Relaxed structures from a DFT study of cleavage through a sheet of Te on Al sites in the (111) plane of Al (Fm-3m); 3.63 Te per nm² or 1 per 4 primitive cells of the plane, neutral cell, cut between atomic planes 2.30 Å apart

They can include metastable forms, forms that only their symmetry keeps from distorting, and reference structures, such as a clean host or a free molecule. Many lattices were held, and may come from another functional. Learned potentials proposed many of the starting structures, and made any amorphous part.

A slab (27 Al and 1 Te atoms), relaxed in r2SCAN with the first 4 atoms held:
28
Lattice="5.6401 0 0 2.82 4.8844 0 0 0 26.3" pbc="T T F"
Al 1.41 0.814 13.158
Al 4.23 0.814 13.158
Al 2.82 3.256 13.158
Al 5.64 3.256 13.158
Al 1.403 0.815 6.218
Al 4.223 0.815 6.213
Al 2.812 3.255 6.209
Al 5.635 3.254 6.211
Al 2.812 1.633 8.536
Al 5.635 1.631 8.535
Al 4.224 4.07 8.534
Al 7.045 4.067 8.534
Al 2.817 0.001 10.845
Al 5.638 0.005 10.843
Al 4.23 2.442 10.845
Al 7.049 2.445 10.837
Al 2.824 1.641 15.474
Al 5.629 1.623 15.459
Al 4.24 4.073 15.462
Al 7.057 4.074 15.487
Al 7.025 2.437 17.727
Al 2.778 0 17.762
Al 4.221 2.42 17.809
Al 2.816 4.877 17.789
Al 2.621 3.137 20.031
Al 4.421 0.875 20.056
Al 5.155 3.954 20.273
Te 6.382 1.999 21.67

A slab (27 Al and 1 Te atoms), relaxed in r2SCAN with the first 4 atoms held:
28
Lattice="5.6401 0 0 2.82 4.8844 0 0 0 26.3" pbc="T T F"
Al 1.41 0.814 13.158
Al 4.23 0.814 13.158
Al 2.82 3.256 13.158
Al 5.64 3.256 13.158
Al 1.406 0.805 6.216
Al 4.229 0.805 6.211
Al 2.817 3.249 6.208
Al 5.636 3.247 6.212
Al 2.818 1.623 8.532
Al 5.636 1.621 8.534
Al 4.223 4.065 8.535
Al 7.051 4.066 8.533
Al 4.23 2.436 10.844
Al 7.045 2.436 10.842
Al 2.817 4.878 10.836
Al 5.638 4.881 10.843
Al 2.82 1.622 15.465
Al 5.637 1.647 15.457
Al 4.221 4.065 15.475
Al 7.048 4.066 15.488
Al 5.64 0.031 17.717
Al 2.806 0.047 17.772
Al 4.24 2.465 17.812
Al 7.049 2.459 17.796
Al 2.816 3.511 20.029
Al 5.665 3.072 20.06
Al 3.314 0.903 20.31
Te 5.665 0.817 21.665

A periodic cell of the crystal with a sheet of the guest (Al27Te), relaxed in r2SCAN with its height free:
{"group": "R-3m", "cell": {"a": 5.64, "c": 49.031}, "sites": [["Al", "6c", 0, 0, 0.1432], ["Al", "6c", 0, 0, 0.2857], ["Al", "6c", 0, 0, 0.43], ["Al", "9e", 0, 0.5, 0], ["Al", "18h", 0.0003, 0.5002, 0.8566], ["Al", "18h", 0.0022, 0.5011, 0.4296], ["Al", "18h", 0.0066, 0.5033, 0.2829], ["Te", "3a", 0, 0, 0]]}
